Relaxed point defects in Li2GeSe2S (Cmc21)

Each is one defect in a periodic cell, named by the atoms that it adds and removes. Nearby atoms may have rearranged, and its site needn't be the most stable one. Unless it was free, the lattice is the bulk crystal's, which may come from another functional.

One interstitial Ge atom (Ge13Li24S12Se24, charge +1, atomic moments summing to 0.7 μB), loosely relaxed in r2SCAN+rVV10:
73
Lattice="12.3 0 0 0 0 12.4512 6.15 -10.4841 6.2256" pbc="T T T"
Se 4.113 -1.875 2.26
S 12.28 -2.432 2.375
Se 7.949 -2.288 2.685
Li 4.212 -4.376 2.78
Li 10.23 -1.245 2.928
Li 8.094 -4.746 3.196
Ge 12.15 -4.559 3.169
Li 1.894 -1.198 3.238
Ge 6.057 -1.07 3.159
S 6.41 -7.985 5.412
Se 4.481 -4.679 5.397
Se 14.3 -8.334 5.485
Li 14.25 -5.56 5.497
S 12.068 -4.477 5.478
Se 10.439 -1.163 5.469
S 6.069 -0.998 5.487
Se 10.406 -8.386 5.731
Se 8.339 -4.802 5.701
Se 2.03 -1.49 5.683
Li 8.161 -2.255 5.925
Ge 6.355 -5.81 6.145
Ge 12.374 -9.398 6.337
Ge 12.26 -2.325 6.258
Li 8.187 -9.452 6.406
Li 10.405 -5.993 6.467
Li 4.244 -2.415 6.503
Ge 15.942 -7.199 7.098
Se 14.373 -5.766 8.431
S 6.105 -5.982 8.499
S 12.237 -2.428 8.532
Se 8.101 -2.048 8.523
S 12.502 -9.398 8.637
Se 16.454 -9.177 8.683
Se 8.056 -9.224 8.896
Se 10.295 -5.681 8.904
Se 4.231 -2.185 8.996
Li 8.055 -4.502 9.179
Li 1.888 -1.061 9.189
Li 10.41 -8.155 9.25
Ge 6.132 -8.105 9.393
Li 4.166 -4.686 9.439
Ge 12.325 -4.652 9.37
Ge 6.216 -1.085 9.391
Li 10.31 -1.305 9.453
Li 14.333 -8.011 9.66
S 6.031 -8.038 11.696
Se 7.986 -4.838 11.701
Se 1.785 -1.281 11.743
S 6.327 -1.03 11.721
Se 10.371 -8.287 11.779
S 12.345 -4.568 11.808
Se 4.101 -4.841 11.963
Se 10.217 -1.5 11.962
Se 14.25 -8.276 12.143
Li 4.166 -2.261 12.085
Li 8.106 -9.422 12.183
Li 10.293 -5.807 12.304
Ge 12.231 -9.35 12.542
Ge 6.098 -5.876 12.453
Ge 12.253 -2.438 12.497
Li 16.471 -9.393 12.684
Li 14.203 -5.811 12.747
Li 8.039 -2.539 12.656
Se 8.204 -9.094 14.757
S 6.126 -5.966 14.772
Se 10.309 -5.675 14.845
S 12.199 -9.419 14.868
Li 14.311 -8.111 15.078
Se 16.629 -9.256 15.197
Se 14.212 -5.561 15.257
Ge 6.306 -8.107 15.54
Li 10.316 -8.062 15.682
Li 16.673 -9.538 17.897

S in place of one Li atom (Ge12Li23S13Se24, charge +1), loosely relaxed in r2SCAN+rVV10:
72
Lattice="12.3 0 0 0 0 12.4512 6.15 -10.4841 6.2256" pbc="T T T"
S 11.97 -2.552 2.345
Se 8.232 -1.972 2.397
Se 4.351 -2.268 2.468
Li 1.902 -1.411 2.594
Ge 12.281 -4.658 3.135
Ge 6.227 -1.137 3.112
Li 4.215 -4.66 3.254
Li 10.341 -1.047 3.372
Se 7.856 -4.64 5.275
Se 1.893 -1.318 5.28
S 6.065 -7.936 5.385
S 6.148 -1.039 5.439
Se 14.272 -8.338 5.476
S 12.328 -4.543 5.462
Se 10.49 -8.017 5.796
Se 4.042 -4.759 5.763
Se 10.338 -1.382 5.828
Li 16.537 -9.444 6.077
Ge 6.062 -5.801 6.096
Li 10.114 -5.349 6.08
Ge 12.383 -2.377 6.212
Li 4.107 -2.251 6.162
Ge 12.417 -9.365 6.301
Li 14.192 -5.956 6.287
Li 8.021 -2.374 6.306
S 8.904 -9.421 6.574
S 6.314 -5.921 8.433
S 12.488 -2.465 8.548
S 12.333 -9.426 8.584
Se 16.692 -9.212 8.61
Se 10.219 -5.473 8.595
Se 8.432 -9.162 8.739
Se 4.076 -2.076 8.715
Se 14.12 -5.775 8.78
Se 7.988 -2.134 8.792
Li 4.175 -4.643 9.01
Li 10.405 -1.134 9.028
Ge 6.264 -8.04 9.207
Ge 12.222 -4.602 9.316
Ge 6.045 -1.061 9.321
Li 14.383 -8.226 9.353
Li 10.63 -7.825 9.361
Li 8.08 -4.519 9.51
Li 1.941 -1.121 9.713
S 6.372 -8.072 11.527
Se 4.23 -4.998 11.578
S 12.139 -4.659 11.645
Se 10.298 -1.388 11.602
S 5.925 -0.945 11.663
Se 10.335 -8.358 11.778
Se 14.26 -8.348 11.86
Se 8.109 -4.757 11.99
Se 1.835 -1.576 12.196
Li 14.209 -5.846 12.31
Li 7.993 -2.224 12.328
Ge 12.294 -9.375 12.436
Li 16.62 -9.34 12.35
Ge 6.162 -5.921 12.384
Li 4.183 -2.619 12.422
Li 8.184 -9.506 12.542
Ge 12.069 -2.534 12.477
Li 10.263 -5.977 12.581
S 6.124 -5.981 14.7
S 12.244 -9.402 14.769
Se 14.268 -5.518 14.83
Se 16.483 -9.115 14.859
Se 8.033 -9.267 15.022
Se 10.364 -5.829 15.107
Li 8.123 -4.532 15.116
Li 14.248 -8.02 15.359
Li 10.231 -8.263 15.601
Ge 6.112 -8.1 15.556

S in place of one Li atom (Ge12Li23S13Se24, charge -1), loosely relaxed in r2SCAN+rVV10:
72
Lattice="12.3 0 0 0 0 12.4512 6.15 -10.4841 6.2256" pbc="T T T"
S 12.372 -2.565 2.289
Se 8.176 -2.175 2.371
Se 4.285 -2.122 2.642
Li 10.448 -1.081 2.882
Li 1.94 -1.131 3.003
Ge 12.303 -4.696 3.082
Li 4.137 -4.612 3.079
Li 8.145 -4.599 3.063
Ge 6.292 -1.119 3.127
S 6.421 -7.882 5.416
S 12.319 -4.58 5.416
Se 10.366 -1.347 5.441
Se 14.387 -8.405 5.481
S 6.294 -1.024 5.46
Se 4.091 -4.835 5.577
Se 8.009 -4.622 5.589
Se 1.898 -1.319 5.602
Se 10.374 -8.409 5.887
Li 10.259 -5.848 6.021
Li 4.232 -2.339 5.996
Li 16.905 -9.37 6.168
Ge 12.432 -9.345 6.212
Li 14.226 -5.993 6.236
Ge 6.101 -5.767 6.17
Ge 12.263 -2.421 6.177
Li 8.201 -2.264 6.335
S 7.698 -10.418 7.171
S 6.037 -5.796 8.528
S 12.24 -2.475 8.493
S 12.503 -9.469 8.553
Se 16.426 -9.052 8.615
Se 10.248 -5.59 8.579
Se 4.239 -2.098 8.567
Li 10.466 -8.107 8.807
Se 14.16 -5.662 8.751
Se 8.141 -2.081 8.808
Se 7.997 -9.013 8.925
Li 1.926 -1.005 8.954
Li 8.039 -4.575 9.305
Ge 12.184 -4.628 9.336
Li 4.064 -4.49 9.344
Ge 6.14 -1.066 9.33
Ge 5.967 -7.926 9.355
Li 10.41 -1.073 9.42
Li 14.275 -8.07 9.467
Se 1.983 -1.874 11.375
Se 10.4 -8.403 11.537
S 12.052 -4.658 11.649
S 5.995 -7.916 11.672
S 6.136 -1.024 11.652
Se 8.108 -4.883 11.802
Se 14.286 -8.291 11.948
Se 4.21 -4.602 11.875
Se 10.417 -1.318 11.902
Li 8.043 -9.272 12.255
Li 14.207 -5.743 12.292
Li 8.117 -2.39 12.271
Ge 12.295 -9.349 12.423
Ge 12.335 -2.484 12.413
Li 16.501 -9.434 12.497
Li 10.22 -6.081 12.524
Ge 6.094 -5.768 12.468
Li 4.147 -2.131 12.606
S 12.241 -9.399 14.769
Se 8.172 -8.98 14.774
S 6.124 -5.847 14.794
Se 14.248 -5.697 14.844
Se 16.629 -9.128 14.992
Se 10.351 -5.818 15.034
Li 14.292 -8.142 15.41
Ge 6.248 -7.996 15.576
Li 10.32 -8.207 15.849

Se in place of one Li atom (Ge12Li23S12Se25, charge +1), relaxed in r2SCAN+rVV10:
72
Lattice="12.3 0 0 0 0 12.4512 6.15 -10.4841 6.2256" pbc="T T T"
S 12.314 -2.456 2.286
Se 8.08 -2.043 2.353
Se 4.194 -2.264 2.62
Li 10.356 -1.035 2.921
Li 4.165 -4.766 3.032
Ge 12.361 -4.603 3.107
Li 8.067 -4.457 3.066
Ge 6.127 -1.129 3.122
Li 1.969 -1.252 3.283
S 6.324 -7.895 5.418
S 12.384 -4.505 5.433
S 6.121 -1.027 5.446
Se 10.202 -8.51 5.487
Se 4.013 -4.941 5.55
Se 10.37 -1.288 5.46
Se 14.083 -8.194 5.629
Se 7.897 -4.559 5.571
Li 10.172 -5.701 5.777
Se 1.948 -1.319 5.776
Li 16.56 -9.13 5.935
Li 4.202 -2.484 6.084
Ge 6.053 -5.788 6.158
Ge 12.245 -2.365 6.211
Ge 12.272 -9.43 6.256
Li 8.132 -2.185 6.295
Li 14.174 -5.841 6.488
Se 8.692 -9.981 6.626
Se 10.359 -5.747 8.425
Se 16.504 -9.06 8.51
S 6.186 -5.894 8.502
S 12.144 -2.474 8.528
S 12.157 -9.448 8.553
Se 4.304 -2.148 8.62
Se 8.2 -2.137 8.806
Li 1.93 -1.197 8.946
Se 8.144 -9.165 8.973
Se 14.223 -5.599 8.957
Li 14.195 -8.154 9.21
Li 8.195 -4.652 9.209
Ge 6.066 -8.014 9.287
Li 4.262 -4.552 9.348
Ge 12.163 -4.626 9.297
Ge 6.216 -1.119 9.333
Li 10.367 -0.997 9.421
Li 10.391 -7.985 9.509
Se 2.07 -1.869 11.488
S 6.115 -8.03 11.606
S 12.017 -4.573 11.63
Se 14.315 -8.4 11.728
Se 8.165 -4.895 11.748
S 6.166 -1.062 11.673
Se 4.262 -4.802 11.841
Se 10.458 -1.194 11.917
Se 10.415 -8.246 12.006
Li 14.174 -5.854 12.026
Li 8.189 -2.394 12.271
Li 8.076 -9.313 12.381
Ge 6.193 -5.875 12.413
Ge 12.306 -2.45 12.406
Ge 12.382 -9.375 12.459
Li 16.516 -9.388 12.55
Li 4.302 -2.421 12.595
Li 10.24 -5.841 12.761
S 6.226 -5.911 14.74
Se 14.194 -5.631 14.67
S 12.414 -9.451 14.785
Se 8.016 -9.193 14.887
Se 16.473 -9.04 15.049
Li 10.302 -8.204 14.965
Se 10.326 -5.681 15.281
Ge 6.171 -8.027 15.588
Li 14.246 -7.971 15.563

Se in place of one Li atom (Ge12Li23S12Se25, charge -1), relaxed in r2SCAN+rVV10:
72
Lattice="12.3 0 0 0 0 12.4512 6.15 -10.4841 6.2256" pbc="T T T"
Se 1.662 -0.117 0.664
S 12.42 -2.563 2.32
Se 8.162 -2.187 2.333
Se 4.292 -2.131 2.724
Li 10.441 -1.102 2.816
Ge 12.312 -4.699 3.099
Li 4.14 -4.643 3.065
Li 8.15 -4.594 3.077
Li 1.966 -1.118 3.112
Ge 6.31 -1.117 3.14
S 6.392 -7.885 5.423
S 12.33 -4.59 5.436
Se 10.349 -1.367 5.399
Se 14.351 -8.361 5.46
S 6.335 -1.023 5.471
Se 4.071 -4.858 5.575
Se 7.99 -4.613 5.599
Se 1.882 -1.307 5.705
Se 10.381 -8.375 5.9
Li 4.246 -2.352 5.918
Li 10.255 -5.818 6.039
Li 16.76 -9.281 6.111
Ge 12.426 -9.342 6.217
Ge 6.085 -5.771 6.175
Ge 12.226 -2.433 6.186
Li 14.221 -5.981 6.309
Li 8.218 -2.265 6.381
S 6.049 -5.822 8.534
S 12.178 -2.478 8.494
Se 4.285 -2.152 8.527
S 12.498 -9.467 8.555
Se 16.42 -9.057 8.611
Se 10.246 -5.604 8.597
Li 1.944 -1.032 8.727
Li 10.433 -8.12 8.822
Se 14.15 -5.64 8.812
Se 7.987 -9.058 8.921
Se 8.155 -2.073 8.856
Ge 5.984 -7.958 9.341
Li 8.042 -4.581 9.3
Ge 6.136 -1.071 9.34
Ge 12.156 -4.616 9.389
Li 4.089 -4.515 9.393
Li 14.275 -8.066 9.489
Li 10.407 -1.051 9.467
Se 2.033 -1.976 11.187
Se 10.406 -8.414 11.545
S 5.968 -7.929 11.661
S 12.026 -4.577 11.681
S 6.105 -1.022 11.667
Se 8.121 -4.918 11.795
Se 4.236 -4.567 11.918
Se 10.425 -1.274 11.942
Se 14.29 -8.272 11.98
Li 8.118 -2.409 12.215
Li 8.033 -9.232 12.254
Li 14.182 -5.701 12.256
Ge 12.304 -9.35 12.43
Ge 12.407 -2.342 12.449
Li 16.489 -9.461 12.486
Li 10.251 -6.081 12.529
Ge 6.103 -5.782 12.472
Li 4.071 -2.027 12.676
S 12.228 -9.407 14.775
Se 8.195 -8.976 14.79
S 6.142 -5.856 14.8
Se 14.242 -5.702 14.83
Se 16.642 -9.136 14.986
Se 10.355 -5.806 15.044
Li 14.294 -8.148 15.369
Ge 6.261 -8.004 15.578
Li 10.329 -8.193 15.862

Se in place of one Li atom (Ge12Li23S12Se25, charge +2, atomic moments summing to 0.7 μB), loosely relaxed in r2SCAN+rVV10:
72
Lattice="12.3 0 0 0 0 12.4512 6.15 -10.4841 6.2256" pbc="T T T"
S 12.307 -2.446 2.297
Se 8.077 -2.046 2.334
Se 4.191 -2.261 2.592
Li 8.072 -4.464 3.034
Li 10.335 -1.044 2.959
Li 4.179 -4.756 3.059
Ge 12.37 -4.607 3.116
Ge 6.134 -1.142 3.119
Li 1.975 -1.283 3.299
S 6.378 -7.956 5.438
S 12.399 -4.498 5.437
S 6.122 -1.044 5.437
Se 10.163 -8.492 5.524
Se 7.894 -4.557 5.55
Se 10.356 -1.284 5.489
Se 14.031 -8.174 5.592
Se 4.035 -4.982 5.57
Li 10.181 -5.649 5.78
Se 1.954 -1.31 5.77
Li 16.549 -9.105 5.904
Ge 6.087 -5.829 6.142
Li 4.207 -2.509 6.077
Ge 12.247 -2.357 6.2
Ge 12.269 -9.432 6.272
Li 8.129 -2.201 6.315
Li 14.178 -5.835 6.498
Se 8.896 -10.04 6.783
Se 10.351 -5.727 8.445
Se 16.476 -9.072 8.499
S 6.227 -5.893 8.494
S 12.148 -2.461 8.518
S 12.159 -9.453 8.558
Se 4.277 -2.16 8.634
Se 8.175 -2.15 8.825
Li 1.923 -1.183 8.883
Se 8.119 -9.171 8.985
Se 14.217 -5.588 8.958
Li 14.184 -8.14 9.224
Ge 6 -7.986 9.283
Li 8.202 -4.651 9.259
Li 4.276 -4.571 9.291
Ge 12.166 -4.607 9.289
Ge 6.193 -1.115 9.323
Li 10.356 -1.011 9.389
Li 10.406 -7.972 9.492
Se 2.003 -1.661 11.528
S 6.126 -8.045 11.593
S 12.069 -4.533 11.638
Se 14.309 -8.408 11.737
S 6.112 -1.049 11.666
Se 8.18 -4.906 11.783
Se 4.275 -4.838 11.784
Se 10.412 -1.181 11.887
Se 10.405 -8.26 11.98
Li 14.194 -5.873 12.055
Li 8.142 -2.392 12.24
Ge 12.374 -9.395 12.439
Li 8.086 -9.32 12.409
Ge 6.203 -5.883 12.423
Ge 12.233 -2.423 12.444
Li 16.506 -9.383 12.556
Li 4.29 -2.471 12.558
Li 10.279 -5.845 12.738
S 6.214 -5.926 14.739
Se 14.217 -5.621 14.693
S 12.406 -9.455 14.767
Se 8.035 -9.186 14.907
Li 10.313 -8.19 14.899
Se 16.487 -9.05 15.062
Se 10.341 -5.681 15.267
Li 14.248 -7.984 15.522
Ge 6.184 -8.035 15.605

Se in place of one Li atom (Ge12Li23S12Se25, charge -2, atomic moments summing to 0.7 μB), loosely relaxed in r2SCAN+rVV10:
72
Lattice="12.3 0 0 0 0 12.4512 6.15 -10.4841 6.2256" pbc="T T T"
Se 1.797 -0.252 0.435
Se 8.146 -2.212 2.325
S 12.277 -2.47 2.626
Se 4.276 -2.117 2.752
Li 10.337 -1.094 2.97
Li 4.156 -4.642 3.064
Li 8.154 -4.62 3.059
Ge 6.314 -1.107 3.124
Ge 12.298 -4.594 3.19
Li 1.915 -1.113 3.164
Se 14.298 -8.287 5.445
S 6.391 -1.011 5.446
S 6.321 -7.933 5.458
S 12.307 -4.617 5.519
Se 10.298 -1.35 5.535
Se 4.06 -4.865 5.566
Se 7.968 -4.648 5.581
Li 4.27 -2.332 5.734
Se 10.353 -8.373 5.819
Se 1.864 -1.317 5.759
Li 10.231 -5.843 6.019
Li 16.614 -9.249 6.113
Ge 12.391 -9.325 6.176
Ge 6.066 -5.804 6.17
Ge 12.198 -2.455 6.24
Li 14.211 -5.94 6.332
Li 8.19 -2.331 6.42
Se 4.407 -2.225 8.374
S 12.476 -9.461 8.523
S 6.054 -5.848 8.523
Se 10.223 -5.662 8.537
S 12.178 -2.537 8.518
Li 2.019 -1.093 8.587
Se 16.42 -9.066 8.655
Se 14.176 -5.656 8.788
Se 7.974 -9.077 8.922
Li 10.383 -8.145 8.895
Se 8.215 -2.097 8.879
Li 8.067 -4.618 9.319
Ge 6.176 -1.114 9.315
Ge 6.011 -7.982 9.36
Ge 12.137 -4.713 9.406
Li 4.088 -4.516 9.394
Li 14.268 -8.058 9.467
Li 10.463 -1.052 9.488
Se 2.194 -1.877 11.012
Se 10.389 -8.463 11.594
S 12.023 -4.66 11.601
S 6.125 -1.02 11.648
S 5.957 -7.929 11.691
Se 8.151 -4.922 11.825
Se 4.246 -4.563 11.92
Se 10.435 -1.2 11.929
Se 14.288 -8.247 11.966
Li 14.142 -5.655 12.247
Li 8.203 -2.366 12.177
Li 8.006 -9.242 12.273
Ge 12.324 -9.352 12.438
Li 16.471 -9.432 12.504
Li 10.313 -6.08 12.51
Ge 6.115 -5.776 12.468
Ge 12.514 -2.178 12.548
Li 4.057 -2.011 12.66
S 12.271 -9.432 14.773
Se 8.164 -8.984 14.817
S 6.142 -5.874 14.798
Se 14.222 -5.591 14.845
Se 16.612 -9.126 14.986
Se 10.386 -5.765 15.049
Li 14.292 -8.063 15.34
Ge 6.231 -8.015 15.608
Li 10.347 -8.172 15.787

Li in place of one S atom (Ge12Li25S11Se24, charge +1), loosely relaxed in r2SCAN+rVV10:
72
Lattice="12.3 0 0 0 0 12.4512 6.15 -10.4841 6.2256" pbc="T T T"
S 12.298 -2.44 2.37
Se 8.13 -2.073 2.501
Se 4.199 -2.108 2.562
Li 4.305 -4.658 2.828
Li 8.017 -4.616 2.775
Li 1.921 -0.916 2.948
Ge 12.316 -4.613 3.05
Li 10.399 -0.918 3.012
Ge 6.167 -1.043 3.088
Se 8.108 -4.905 5.328
S 6.116 -7.977 5.412
Se 4.182 -4.872 5.376
S 12.348 -4.586 5.403
S 6.163 -0.951 5.404
Se 10.436 -1.295 5.539
Se 1.784 -1.161 5.516
Se 14.293 -8.373 5.556
Se 10.35 -8.307 5.582
Li 4.133 -2.39 5.741
Li 8.118 -2.471 5.867
Ge 6.146 -5.797 6.121
Ge 12.307 -9.35 6.167
Li 14.302 -5.921 6.187
Li 10.337 -5.85 6.172
Ge 12.306 -2.471 6.207
Li 8.06 -9.229 6.314
Li 16.544 -9.242 6.445
S 6.154 -5.642 8.423
Se 4.17 -1.92 8.429
S 12.294 -9.397 8.496
S 12.317 -2.436 8.531
Se 8.121 -1.913 8.475
Se 10.351 -5.621 8.678
Se 14.237 -5.632 8.689
Se 8.019 -8.844 8.868
Se 16.58 -8.84 8.971
Li 4.123 -4.413 9.145
Li 8.175 -4.41 9.171
Ge 6.135 -0.975 9.247
Li 10.358 -8.065 9.302
Li 14.222 -8.064 9.309
Ge 12.295 -4.591 9.308
Li 1.948 -1.173 9.544
Li 10.379 -1.133 9.504
Ge 6.169 -7.647 9.603
S 12.293 -4.481 11.637
S 6.123 -1.03 11.569
Se 4.229 -4.768 11.661
Se 8.087 -4.75 11.683
Se 10.246 -8.391 11.822
Se 14.309 -8.379 11.818
Ge 6.164 -6.036 11.864
Se 1.984 -1.273 12.014
Se 10.385 -1.225 11.973
Li 10.297 -5.853 12.297
Li 14.299 -5.846 12.265
Ge 12.281 -9.246 12.385
Li 8.091 -2.325 12.436
Li 4.235 -2.389 12.507
Ge 12.314 -2.359 12.512
Li 6.142 -10.012 13.055
Li 15.119 -10.353 13.203
Li 9.446 -10.337 13.256
S 6.167 -6.08 14.414
S 12.287 -9.301 14.754
Se 10.363 -5.613 14.838
Se 14.26 -5.609 14.805
Se 16.585 -9.223 14.898
Se 8.029 -9.242 14.996
Ge 6.148 -8.022 15.538
Li 10.273 -8.033 15.533
Li 14.33 -8.042 15.499

Li in place of one S atom (Ge12Li25S11Se24, charge +3), loosely relaxed in r2SCAN+rVV10:
72
Lattice="12.3 0 0 0 0 12.4512 6.15 -10.4841 6.2256" pbc="T T T"
S 12.323 -2.429 2.326
Se 4.23 -2.217 2.419
Se 8.136 -2.077 2.373
Li 8.185 -4.487 3.048
Li 1.993 -1.16 2.983
Ge 6.159 -1.119 3.025
Ge 12.316 -4.595 3.066
Li 10.388 -1.14 3.067
Li 4.032 -4.56 3.247
S 6.144 -1.033 5.345
S 6.122 -7.971 5.401
S 12.333 -4.546 5.424
Se 10.381 -8.299 5.495
Se 8.173 -4.859 5.505
Se 1.785 -1.142 5.524
Se 14.27 -8.373 5.619
Se 10.428 -1.225 5.599
Se 4.136 -4.832 5.714
Li 4.111 -2.353 5.838
Li 8.124 -2.43 5.955
Ge 6.182 -5.782 6.111
Ge 12.281 -9.401 6.16
Li 8.165 -9.281 6.171
Ge 12.295 -2.438 6.235
Li 14.195 -5.953 6.307
Li 10.401 -5.895 6.263
Li 16.468 -9.329 6.378
S 6.228 -5.899 8.426
S 12.215 -9.457 8.478
S 12.334 -2.397 8.549
Se 8.121 -1.979 8.543
Se 4.141 -1.902 8.494
Se 8.203 -9.111 8.763
Ge 6.234 -8.094 8.758
Se 10.352 -5.571 8.777
Se 14.237 -5.613 8.822
Li 4.18 -4.452 8.86
Se 16.551 -9.056 9.002
Li 8.138 -4.45 9.145
Li 14.126 -8.082 9.182
Ge 6.139 -0.987 9.241
Li 10.44 -7.992 9.335
Ge 12.3 -4.524 9.396
Li 10.42 -0.954 9.391
Li 1.893 -0.883 9.391
Se 4.192 -4.99 11.558
S 6.12 -1.063 11.551
Se 14.335 -8.461 11.707
Se 8.067 -4.987 11.71
S 12.295 -4.465 11.697
Se 10.27 -8.426 11.828
Se 1.955 -1.25 11.844
Se 10.381 -1.235 11.859
Ge 12.312 -9.323 12.3
Li 4.122 -2.43 12.333
Li 8.153 -2.371 12.3
Li 10.395 -5.911 12.428
Li 14.212 -5.945 12.361
Ge 12.314 -2.319 12.465
Ge 6.084 -5.326 12.697
Li 6.082 -9.839 12.793
Li 9.521 -10.403 13.256
Li 14.977 -10.401 13.298
Se 8.023 -8.836 14.628
S 12.378 -9.338 14.682
Se 16.591 -8.94 14.662
S 6.08 -5.666 14.937
Se 10.357 -5.592 14.895
Se 14.249 -5.636 14.86
Li 10.388 -8.023 15.467
Ge 6.141 -7.924 15.535
Li 14.314 -8.033 15.591

Li in place of one S atom (Ge12Li25S11Se24, charge -1), relaxed in r2SCAN+rVV10:
72
Lattice="12.3 0 0 0 0 12.4512 6.15 -10.4841 6.2256" pbc="T T T"
S 12.457 -2.451 2.34
Se 8.118 -2.109 2.381
Se 4.196 -2.225 2.501
Li 8.059 -4.598 3.011
Li 2.056 -0.937 3.044
Ge 12.323 -4.603 3.116
Ge 6.156 -1.169 3.076
Li 10.4 -1.172 3.146
Li 4.138 -4.627 3.222
Se 10.556 -8.214 5.392
S 12.344 -4.503 5.447
S 6.159 -1.064 5.413
S 5.915 -7.996 5.517
Se 8.11 -4.903 5.543
Se 10.187 -1.503 5.649
Se 1.725 -1.051 5.62
Li 8.145 -9.273 5.731
Se 4.199 -4.679 5.695
Se 14.416 -8.522 5.821
Li 14.322 -5.939 5.996
Li 4.049 -2.173 6.056
Ge 12.309 -9.42 6.216
Ge 12.223 -2.359 6.241
Ge 6.123 -5.832 6.27
Li 10.362 -5.847 6.287
Li 7.991 -2.543 6.344
Li 16.652 -9.465 6.777
Se 8.206 -9.127 8.283
S 12.162 -9.498 8.524
S 6.117 -5.93 8.525
Se 14.355 -5.6 8.576
S 12.304 -2.485 8.571
Se 4.162 -1.962 8.599
Li 14.255 -8.298 8.775
Se 10.435 -5.719 8.8
Se 8.072 -2.212 8.836
Se 16.732 -9.117 9.287
Li 4.353 -4.335 9.273
Ge 6.14 -1.064 9.328
Li 1.883 -1.05 9.304
Li 10.246 -8.217 9.371
Ge 12.392 -4.649 9.365
Li 10.337 -1.043 9.354
Li 8.063 -4.711 9.483
Ge 6.681 -8.016 9.709
Li 16.178 -6.791 9.994
Se 14.073 -8.269 11.57
S 6.1 -1.075 11.649
S 12.402 -4.561 11.684
Se 4.321 -5.146 11.755
Se 2.087 -1.429 11.782
Se 10.209 -8.419 11.921
Se 10.482 -1.278 11.91
Li 16.366 -9.428 11.999
Se 8.037 -4.988 11.964
Li 10.346 -5.862 12.236
Li 8.138 -2.484 12.276
Ge 12.25 -9.384 12.398
Li 4.24 -2.675 12.438
Ge 12.421 -2.39 12.456
Ge 6.25 -6.5 12.569
Li 14.344 -5.914 12.551
Li 7.803 -9.111 12.712
S 12.431 -9.412 14.734
Se 16.537 -9.128 14.7
Se 10.374 -5.514 14.799
S 6.045 -5.858 14.961
Se 14.25 -5.768 15.068
Se 8.028 -9.024 15.208
Li 10.415 -8.009 15.286
Li 14.401 -8.236 15.707
Ge 6.003 -7.961 15.668

Li in place of one S atom (Ge12Li25S11Se24, charge +2, atomic moments summing to 0.7 μB), relaxed in r2SCAN+rVV10:
72
Lattice="12.3 0 0 0 0 12.4512 6.15 -10.4841 6.2256" pbc="T T T"
S 12.299 -2.428 2.324
Se 4.232 -2.184 2.424
Se 8.14 -2.059 2.39
Li 1.977 -1.109 2.927
Li 8.125 -4.503 2.953
Ge 6.162 -1.097 3.038
Ge 12.317 -4.6 3.052
Li 10.387 -1.054 3.067
Li 4.108 -4.574 3.16
Se 8.13 -4.926 5.406
S 12.343 -4.584 5.404
S 6.139 -1.018 5.358
Se 10.367 -8.303 5.493
Se 1.793 -1.22 5.505
Se 14.283 -8.368 5.6
Se 4.152 -4.874 5.628
Se 10.406 -1.327 5.592
Li 4.13 -2.389 5.829
S 6.118 -8.073 5.93
Li 8.098 -2.496 5.924
Ge 12.286 -9.375 6.137
Li 10.365 -5.876 6.196
Ge 6.177 -5.797 6.211
Ge 12.297 -2.478 6.236
Li 14.227 -5.942 6.278
Li 8.294 -9.337 6.443
Li 16.318 -9.38 6.651
Ge 6.215 -8.096 8.363
S 12.237 -9.449 8.451
S 6.24 -5.815 8.482
Se 8.104 -1.972 8.508
Se 4.148 -1.885 8.461
S 12.339 -2.404 8.552
Se 10.346 -5.58 8.707
Se 14.225 -5.633 8.788
Li 4.174 -4.448 8.806
Se 8.167 -9.062 8.989
Li 14.195 -8.122 9.124
Li 8.154 -4.433 9.147
Se 16.596 -8.984 9.199
Ge 6.137 -0.976 9.242
Li 10.42 -8.008 9.268
Ge 12.289 -4.543 9.352
Li 1.905 -0.952 9.438
Li 10.408 -0.997 9.398
Se 4.178 -4.865 11.49
S 6.129 -1.052 11.555
Se 14.334 -8.435 11.704
Se 8.106 -4.845 11.67
S 12.269 -4.476 11.663
Se 10.272 -8.399 11.801
Se 1.943 -1.251 11.887
Se 10.398 -1.194 11.868
Ge 12.31 -9.29 12.298
Li 14.246 -5.906 12.32
Li 4.125 -2.391 12.341
Li 8.175 -2.31 12.319
Li 10.355 -5.894 12.418
Ge 12.3 -2.337 12.466
Ge 6.091 -5.199 12.603
Li 6.112 -9.814 12.828
Li 9.445 -10.364 13.205
Li 15.032 -10.38 13.255
S 12.374 -9.333 14.681
Se 16.59 -9.046 14.724
Se 8.024 -9.003 14.767
S 6.09 -5.677 14.755
Se 14.258 -5.625 14.838
Se 10.355 -5.605 14.894
Li 10.349 -8.05 15.448
Ge 6.138 -7.953 15.61
Li 14.354 -8.043 15.555
